Relaxed structures: amorphous Al27Hf26Ta24Nb23 oxide

A learned potential made each cell by melting and quenching, and DFT then relaxed it at 0 K.

A cell of the glass, with its volume free (Al9Hf8Nb7O67Ta8), relaxed in r2SCAN+rVV10:
99
Lattice="11.1538 0 0 0 11.1538 0 0 0 11.1538" pbc="T T T"
O 3.296 8.241 0.031
Nb 0.721 3.977 0.096
O 10.48 0.477 0.214
O 4.409 5.501 0.331
O 10.568 5.224 0.405
O 8.308 3.799 0.516
O 1.058 7.242 0.531
O 9.628 9.041 0.6
O 8.074 6.673 0.688
O 2.096 4.603 1.034
O 8.025 0.183 1.137
Hf 9.078 1.97 1.135
O 5.321 2.922 1.153
Al 9.008 5.262 1.163
O 5.402 10.276 1.204
O 1.806 1.113 1.376
Hf 2.918 6.561 1.35
O 10.947 2.789 1.48
Al 8.643 8.049 1.678
Ta 0.265 8.772 1.681
O 4.447 7.566 2.317
O 7.326 8.787 2.428
O 1.982 8.492 2.497
O 10.137 7.715 2.592
Hf 6.826 10.623 2.582
O 0.178 10.398 2.688
O 7.378 2.557 2.8
Hf 0.471 1.179 2.915
Al 5.611 2.537 2.853
O 8.924 5.253 2.891
O 9.568 1.37 3.06
O 2.575 6.13 3.279
O 5.347 0.866 3.46
Nb 3.506 8.327 3.734
O 3.691 10.183 3.85
O 4.686 3.458 4.023
Al 8.509 2.34 4.072
O 2.228 1.311 4.193
O 7.753 10.506 4.418
O 11.086 5.95 4.519
Nb 9.206 5.576 4.685
O 11.139 2.116 4.789
Ta 3.9 0.612 4.934
O 5.228 8.173 4.854
Ta 1.742 5.999 5.045
O 7.436 6.26 5.025
O 9.158 3.737 5.076
O 2.245 4.099 5.091
O 2.425 7.8 5.226
Al 1.554 2.523 5.484
O 8.063 1.642 5.632
O 4.201 5.713 5.657
O 5.253 1.762 5.901
Ta 4.261 3.713 5.859
Nb 5.783 6.785 5.862
Ta 8.289 10.66 6.175
O 3.029 2.088 6.394
O 3.745 10.682 6.446
Hf 10.02 2.243 6.533
O 9.508 6.212 6.624
O 9.955 0.277 6.717
O 5.991 4.043 6.653
O 1.32 6.006 6.9
O 8.218 8.985 6.958
Hf 6.699 2.188 7.184
O 0.669 2.753 7.151
O 6.904 0.053 7.378
O 5.902 7.555 7.494
O 3.299 4.209 7.668
O 8.558 2.958 7.793
Al 3.375 10.505 8.148
Al 2.189 5.444 8.263
Ta 9.601 6.571 8.409
Hf 2.208 2.633 8.549
O 2.324 9.197 8.618
Hf 6.849 9.23 8.561
O 2.327 0.646 8.816
O 11.093 7.516 9.044
O 4.943 10.142 8.999
O 8.046 7.349 9.097
O 6.331 2.716 9.177
O 9.363 4.933 9.227
O 1.228 4.41 9.353
O 2.689 6.604 9.408
Nb 8.045 3.487 9.657
O 8.125 10.154 9.668
Ta 1.615 8.049 9.881
O 3.637 3.048 10.013
O 6.634 5.048 10.08
O 8.75 1.902 10.218
O 0.937 2.194 10.195
O 6.026 8.223 10.329
Al 6.979 6.761 10.44
Nb 5.023 3.926 10.803
Ta 1.422 0.427 10.879
Nb 4.575 9.572 10.917
O 3.235 10.883 10.912
O 0.918 9.662 11.023
Al 9.092 10.541 11.032

A cell of the glass, with its volume free (Al9Hf9Nb8O69Ta7), relaxed in r2SCAN+rVV10:
102
Lattice="11.1257 0 0 0 11.1257 0 0 0 11.1257" pbc="T T T"
O 7.6 3.243 0.041
O 3.052 9.279 0.143
Al 2.738 6.496 0.159
Hf 1.053 9.479 0.15
O 4.839 2.579 0.352
O 4.188 5.226 0.407
Hf 2.848 1.342 0.731
O 1.303 0.179 0.861
Al 10.997 3.402 0.864
O 5.82 9.031 1.187
O 8.211 5.881 1.494
O 9.592 2.647 1.621
O 7.131 1.02 1.664
Nb 4.112 9.311 1.724
O 3.968 0.041 1.824
Ta 4.657 3.902 1.802
O 3.11 7.269 1.783
Hf 7.533 10.075 1.777
Nb 7.799 2.653 1.992
O 2.91 2.844 2.049
O 0.404 8.915 1.964
O 6.511 4.143 2.119
O 0.68 4.007 2.24
O 8.775 8.458 2.187
O 9.299 10.913 2.53
O 3.635 4.921 3.102
Nb 8.438 6.74 3.056
O 5.202 2.492 3.248
Ta 10.342 9.563 3.223
Ta 1.913 3.875 3.592
O 3.845 8.875 3.609
O 6.706 9.874 3.564
Ta 2.915 6.922 3.72
O 9.631 5.507 3.751
O 1.476 5.717 3.961
O 8.59 2.712 4.142
O 6.91 6.559 4.072
Al 9.853 3.966 4.441
O 0.298 10.571 4.373
O 2.829 2.392 4.609
O 0.288 3.185 4.603
O 9.608 8.331 4.57
O 1.81 8.119 4.73
Ta 4.609 1.875 4.861
O 6.618 1.105 5.049
O 4.222 6.467 4.991
O 4.316 11.094 5.12
Hf 6.222 10.196 5.425
Hf 2.944 9.5 5.559
Ta 8.406 1.447 5.672
O 8.608 10.641 5.658
Hf 5.931 6.77 5.88
O 7.163 8.415 6.013
Al 0.125 11.075 6.015
O 1.929 4.319 6.12
O 9.857 4.249 6.215
O 4.746 8.727 6.237
O 10.367 1.454 6.268
O 5.071 2.949 6.329
Ta 9.037 8.686 6.438
O 1.846 11.113 6.454
Nb 0.554 3.402 6.641
O 7.04 5.077 6.641
O 9.194 6.911 6.778
O 10.778 9.613 6.968
O 7.805 2.431 7.104
Al 8.767 5.271 7.155
Al 6.412 3.507 7.281
O 2.326 8.593 7.39
O 6.707 10.811 7.38
O 5.123 6.633 7.796
O 1.502 2.16 7.864
O 4.059 10.606 7.928
Al 0.701 8.872 8.246
Nb 2.58 0.415 8.289
Hf 4.128 8.354 8.305
O 0.287 7.14 8.38
O 8.45 9.078 8.372
O 0.478 4.358 8.476
O 8.996 5.007 8.816
O 3.499 4.119 8.902
O 6.042 3.668 8.997
Nb 6.914 10.339 9.139
O 1.642 10.255 9.181
Nb 1.929 3.441 9.444
O 5.586 9.139 9.437
Hf 4.954 5.501 9.529
O 3.046 1.557 9.776
O 3.589 7.052 9.785
O 10.774 9.294 9.803
O 6.486 0.856 9.891
Nb 0.055 6.066 9.857
Al 9.163 8.672 9.965
O 6.615 6.156 10.243
Al 6.205 2.498 10.332
O 9.484 7.015 10.431
O 1.73 5.111 10.539
Hf 8.27 5.212 10.653
O 8.083 9.787 10.811
O 1.16 2.619 11.05
O 10.296 4.651 11.018
O 1.106 7.328 10.968

A cell of the glass, with its volume free (Al8Hf8Nb8O68Ta8), relaxed in r2SCAN+rVV10:
100
Lattice="11.2765 0 0 0 11.2765 0 0 0 11.2765" pbc="T T T"
O 7.945 6.045 0.081
O 1.901 7.77 0.205
O 0.352 1.995 0.484
Hf 1.964 3.505 0.511
O 7.983 11.195 0.542
Al 3.199 6.559 0.614
O 1.345 10.444 1.035
Ta 10.066 2.946 1.146
O 2.734 5.077 1.338
O 10.101 10.243 1.419
Ta 0.133 8.789 1.46
O 9.505 7.869 1.553
O 2.991 2.266 1.688
O 4.301 7.398 1.664
O 9.436 4.706 1.847
O 0.446 3.966 1.902
Ta 8.475 6.396 1.87
Al 8.734 0.045 2.143
O 9.39 1.705 2.244
O 0.425 6.921 2.265
O 6.833 6.802 2.678
Nb 11.248 5.371 3.206
O 7.349 0.115 3.25
O 5.202 3.323 3.263
Nb 5.119 7.548 3.262
O 0.403 9.362 3.31
O 4.473 0.619 3.445
Ta 3.633 2.246 3.397
O 5.673 9.235 3.477
O 9.516 6.299 3.767
O 9.515 10.792 3.804
Al 5.818 10.929 3.815
O 3.292 8.142 4.092
O 2.152 1.438 4.424
O 10.259 4.036 4.538
O 7.365 4.506 4.461
O 1.252 5.351 4.513
Nb 10.833 10.045 4.816
O 3.362 3.768 4.891
Hf 5.364 4.331 4.923
O 5.249 6.402 4.893
Al 8.095 0.071 4.972
O 8.623 1.679 5.182
Nb 8.747 5.256 5.33
O 10.368 8.315 5.453
O 1.451 10.179 5.53
O 6.376 10.935 5.505
Nb 2.845 8.819 5.701
Al 1.899 4.283 5.764
O 11.125 0.547 5.882
Hf 10.137 2.519 5.92
O 7.718 6.654 6.074
Nb 2.041 0.798 6.169
O 3.615 10.758 6.207
O 1.011 2.821 6.276
O 5.736 2.981 6.31
O 9.087 10.356 6.307
O 1.599 7.633 6.41
O 4.48 8.589 6.651
O 8.896 3.983 6.804
O 10.717 5.798 6.793
Hf 5.965 7.166 6.907
Al 5.348 10.375 6.877
O 3.284 1.912 7.133
Nb 10.997 7.63 7.083
O 4.641 5.693 7.379
O 6.624 9.106 7.428
O 1.971 4.828 7.489
Al 8.303 9.403 7.613
O 9.587 1.705 7.816
Hf 10.545 11.25 7.943
O 5.448 0.465 8.029
O 1.139 0.882 8.039
Ta 5.327 2.325 7.987
O 9.163 7.874 8.007
O 0.231 9.297 8.09
Hf 1.884 2.833 8.48
Al 11.211 5.191 8.457
O 11.175 3.471 8.717
O 6.694 6.556 8.712
O 6.931 2.896 8.806
O 8.834 10.528 8.826
Hf 8.912 3.276 8.856
O 4.044 3.505 8.865
Nb 3.468 5.524 8.872
O 0.308 6.85 8.93
O 2.776 7.41 8.868
O 9.452 5.305 9.154
Ta 8.252 6.812 9.603
Ta 1.388 8.39 9.699
O 2.083 10.171 9.794
O 1.965 4.492 9.956
O 10.828 0.093 10.052
O 2.339 1.841 10.297
O 8.08 8.487 10.372
O 4.166 6.027 10.481
Ta 1.251 0.305 10.84
O 9.144 2.928 10.822
O 10.968 8.747 10.789
Hf 9.16 10.105 10.796

A cell of the glass, with its volume free (Al9Hf9Nb7O69Ta8), relaxed in r2SCAN+rVV10:
102
Lattice="10.8906 0 0 0 10.8906 0 0 0 10.8906" pbc="T T T"
O 2.707 0.611 0.113
Nb 10.101 3.496 0.125
O 8.468 7.353 0.1
Hf 1.753 9.77 0.207
O 6.446 5.347 0.397
O 8.726 1.582 0.489
O 2.704 2.998 0.483
Al 8.095 5.744 0.696
O 5.541 1.486 0.793
Al 2.495 4.724 0.791
Al 1.56 1.713 1.013
Nb 5.108 8.646 1.044
O 0.423 0.135 1.196
O 4.213 4.983 1.219
Hf 7.486 0.144 1.312
O 3.537 9.43 1.337
O 0.949 8.365 1.485
O 9.147 4.577 1.574
O 0.022 2.633 1.767
Al 5.746 5.358 2.126
O 6.81 9.092 2.051
Al 5.628 2.212 2.382
O 1.736 4.956 2.416
O 4.955 7.278 2.369
O 7.461 6.234 2.541
O 6.536 3.696 2.617
O 9.085 10.759 2.57
O 1.884 1.369 2.792
Nb 10.495 0.977 2.866
O 6.665 0.909 2.977
O 9.57 8.142 3.214
O 8.889 2.326 3.3
Ta 0.674 8.373 3.309
Nb 8.507 4.056 3.424
Ta 7.796 7.974 3.613
O 4.416 2.427 3.671
O 2.566 8.146 3.693
O 5.005 5.309 3.776
Al 3.215 1.074 3.856
O 4.328 10.612 3.933
O 0.608 10.142 3.997
Ta 4.019 7.007 4.116
Ta 1.263 5.028 4.194
O 0.463 6.727 4.317
O 10.23 4.31 4.43
O 7.442 9.587 4.545
Hf 6.044 0.034 4.748
O 10.602 1.316 4.814
O 7.5 4.294 4.947
Hf 5.556 3.759 4.986
O 2.821 5.796 4.976
O 5.195 7.867 5.197
O 7.664 7.1 5.257
O 2.532 0.949 5.498
O 1.554 3.56 5.482
Al 0.882 0.19 5.647
O 6.45 1.885 5.574
Hf 10.531 2.966 6.084
O 5.508 5.275 6.397
O 0.81 9.598 6.64
O 4.325 3.159 6.659
Hf 6.344 7.04 6.809
O 8.714 2.736 6.888
O 6.044 10.64 6.865
O 0.697 1.514 7.079
Ta 2.599 2.265 7.068
Hf 7.09 1.584 7.493
O 10.443 4.468 7.577
O 4.653 8.306 7.572
O 7.873 5.981 7.728
O 2.605 6.51 7.706
Al 5.116 4.324 7.919
O 6.753 3.517 8.125
O 2.056 3.694 8.14
O 0.115 6.923 8.115
Ta 8.593 4.363 8.228
Ta 0.389 8.747 8.229
O 3.311 1.246 8.418
O 6.853 8.513 8.419
O 8.551 0.476 8.472
O 9.401 8.81 8.486
Nb 5.497 9.965 8.618
Hf 1.241 5.367 8.732
O 5.106 5.983 8.713
Ta 3.623 7.442 8.935
O 5.789 0.96 9.059
O 9.317 2.736 9.365
O 1.854 8.322 9.525
O 0.345 10.295 9.531
O 4.615 3.721 9.565
O 3.96 9.548 9.564
Nb 8.16 8.707 9.85
Nb 9.781 0.792 9.884
O 8.861 4.931 10.075
Hf 4.118 1.885 10.243
O 2.816 5.776 10.152
O 0.397 1.982 10.351
Al 4.865 5.33 10.455
O 6.424 9.73 10.566
O 0.631 4.689 10.674
O 4.773 7.328 10.655
O 8.947 10.087 10.868

A cell of the glass, with its volume free (Al9Hf8Nb7O67Ta8), relaxed in r2SCAN+rVV10:
99
Lattice="10.7781 0 0 0 10.7781 0 0 0 10.7781" pbc="T T T"
Ta 10.025 8.208 0
Nb 5.897 9.342 0.083
Hf 2.522 9.743 0.18
O 1.16 8.179 0.346
O 3.957 8.168 0.275
O 1.582 4.598 0.505
O 9.674 9.94 0.618
Hf 1.576 2.32 0.723
O 3.622 2.433 0.665
Ta 2.426 6.244 0.761
O 8.565 4.8 0.948
O 7.004 10.493 0.869
Al 4.783 3.896 0.999
Ta 8.836 0.877 1.115
O 10.425 1.81 1.081
O 6.214 7.802 1.273
O 2.018 0.413 1.696
O 6.058 4.981 1.73
O 9.373 7.5 1.745
Hf 7.596 6.33 1.992
Al 4.434 7.991 2.03
O 7.661 2.111 2.101
O 1.053 6.411 2.187
O 2.837 8.981 2.245
O 3.759 6.414 2.335
O 4.073 3.875 2.643
O 1.205 3.129 2.676
O 8.571 0.02 3.086
O 5.181 1.143 3.3
Al 5.024 5.351 3.253
O 5.153 8.955 3.263
Nb 2.023 10.258 3.374
Nb 10.716 6.988 3.524
O 0.413 8.95 3.508
Ta 7.017 1.323 3.676
O 9.031 6.058 3.72
O 6.48 6.399 3.697
O 0.377 0.553 3.812
Al 9.768 9.977 4.111
O 2.716 1.194 4.167
Hf 4.187 2.724 4.217
O 6.213 3.245 4.218
Nb 1.064 2.36 4.284
O 1.09 6.305 4.842
O 4.307 5.044 4.916
O 9.177 8.359 4.972
Ta 5.268 9.35 5.046
O 3.076 9.487 4.963
O 6.705 10.491 4.972
O 8.013 1.959 5.227
O 2.383 3.4 5.309
Hf 7.731 6.863 5.279
O 10.395 2.787 5.398
O 5.967 7.82 5.724
O 9.733 10.694 5.73
O 4.998 1.861 5.991
Hf 2.617 5.409 5.974
Hf 6.872 3.449 6.139
O 7.79 5.113 6.11
Ta 9.479 1.574 6.627
O 3.016 7.355 6.745
O 0.639 8.985 6.709
Ta 2.419 9.23 6.885
O 4.618 9.857 6.936
Hf 9.372 9.13 7.143
O 2.503 0.437 7.206
O 8.037 7.598 7.311
Ta 4.481 0.891 7.439
O 1.094 5.043 7.384
O 8.052 2.529 7.634
O 5.578 3.659 7.636
O 0.168 1.502 7.731
O 8.456 0.054 7.776
O 3.59 5.206 7.928
Al 3.449 7.125 8.512
Al 1.717 1.466 8.568
O 5.85 0.986 8.804
Al 7.593 1.216 8.754
O 3.54 1.922 8.762
O 5.214 6.877 8.765
Al 7.009 7.317 8.77
O 2.831 8.894 8.761
Nb 5.145 4.812 8.993
O 7.085 5.396 8.989
O 10.007 8.754 8.968
O 9.876 4.034 9.06
Nb 0.894 4.82 9.168
O 6.633 9.027 9.238
O 1.443 3.012 9.48
O 2.169 6.443 9.587
Nb 8.752 5.2 9.989
O 1.643 0.553 10.065
O 10.458 6.19 10.057
Al 4.641 1.687 10.192
O 8.215 7.169 10.223
O 8.275 1.546 10.257
O 5.606 3.256 10.261
O 4.053 5.207 10.744
O 4.41 10.694 10.688

A cell of the glass, with its volume free (Al8Hf8Nb8O68Ta8), relaxed in r2SCAN+rVV10:
100
Lattice="10.6208 0 0 0 10.6208 0 0 0 10.6208" pbc="T T T"
O 5.821 3.693 0.296
Ta 9.882 4.159 0.415
Al 5.672 8.447 0.457
O 3.259 10.594 0.509
O 7.174 7.545 0.598
Al 2.454 4.098 0.787
O 1.504 8.472 0.812
Al 4.918 0.728 0.919
O 10.078 6.426 0.999
O 4.26 7.793 1.299
O 5.887 9.924 1.391
O 2.012 5.775 1.637
Al 3.001 9.109 1.623
O 8.832 10.581 1.57
O 1.395 2.939 1.673
O 6.509 1.687 1.757
O 4.168 1.929 1.974
Nb 5.577 3.416 2.043
O 3.824 4.265 2.011
Ta 0.795 7.179 2.133
Al 7.202 0.164 2.192
O 9.144 4.216 2.158
Ta 2.276 1.453 2.544
O 5.891 5.489 2.542
O 0.731 0.34 2.662
Hf 3.812 6.21 2.679
O 3.15 10.249 2.989
O 2.489 7.9 3.144
O 10.131 8.351 3.102
O 9.181 1.832 3.388
O 6.945 8.017 3.582
Hf 9.718 10.389 3.572
O 6.769 3.375 3.804
O 0.399 6.147 3.767
O 7.615 10.379 3.843
Nb 8.715 3.47 3.851
Nb 6.649 6.336 4.149
O 2.591 2.107 4.163
O 2.702 5.091 4.336
O 8.482 5.886 4.257
O 4.662 6.517 4.507
O 4.923 9.226 4.483
Al 3.136 9.286 4.536
Al 9.684 7.258 4.576
O 10.16 3.915 5.043
Nb 6.533 9.355 5.214
O 6.012 0.917 5.28
Ta 1.07 5.119 5.304
O 9.245 8.936 5.282
O 10.277 0.756 5.506
O 2.719 0.117 5.635
O 4.418 3.077 5.715
O 6.187 4.934 5.814
Nb 6.369 2.535 5.894
O 8.284 2.664 5.883
O 1.533 3.229 5.939
O 2.862 8.249 5.944
Hf 4.07 5.147 5.965
O 6.821 7.494 5.982
O 10.44 6.554 6.068
Nb 2.858 1.814 6.209
O 2.203 5.766 6.741
Hf 10.314 2.604 6.794
Ta 9.465 10.216 6.797
O 7.54 10.146 6.94
O 5.235 9.626 6.986
O 8.397 5.145 7.172
O 4.754 6.544 7.365
Ta 6.763 6 7.489
Al 9.89 5.871 7.6
Hf 3.794 8.311 7.602
O 1.416 1.614 7.73
O 6.229 2.038 7.74
O 0.018 9.192 7.73
O 3.402 4 7.797
O 0.284 4.398 7.751
O 3.842 1.321 7.913
O 9.484 1.142 8.019
Nb 6.091 0.01 8.474
O 6.039 4.644 8.524
O 7.731 7.265 8.62
Ta 2.138 5.212 8.708
O 2.611 9.616 8.682
O 10.484 6.797 8.949
O 2.444 7.109 8.91
Hf 4.805 3.174 9.157
Ta 2.436 0.86 9.295
Hf 0.949 8.536 9.391
O 5.312 9.047 9.426
O 7.621 10.517 9.496
O 5.314 1.2 9.892
O 0.742 0.177 9.964
O 8.666 5.095 10.03
O 3.47 4.876 10.052
O 2.958 2.478 10.172
O 1.012 4.484 10.217
Hf 9.379 0.416 10.298
Nb 8.696 7.164 10.269
O 9.63 8.832 10.261
O 9.487 2.419 10.571
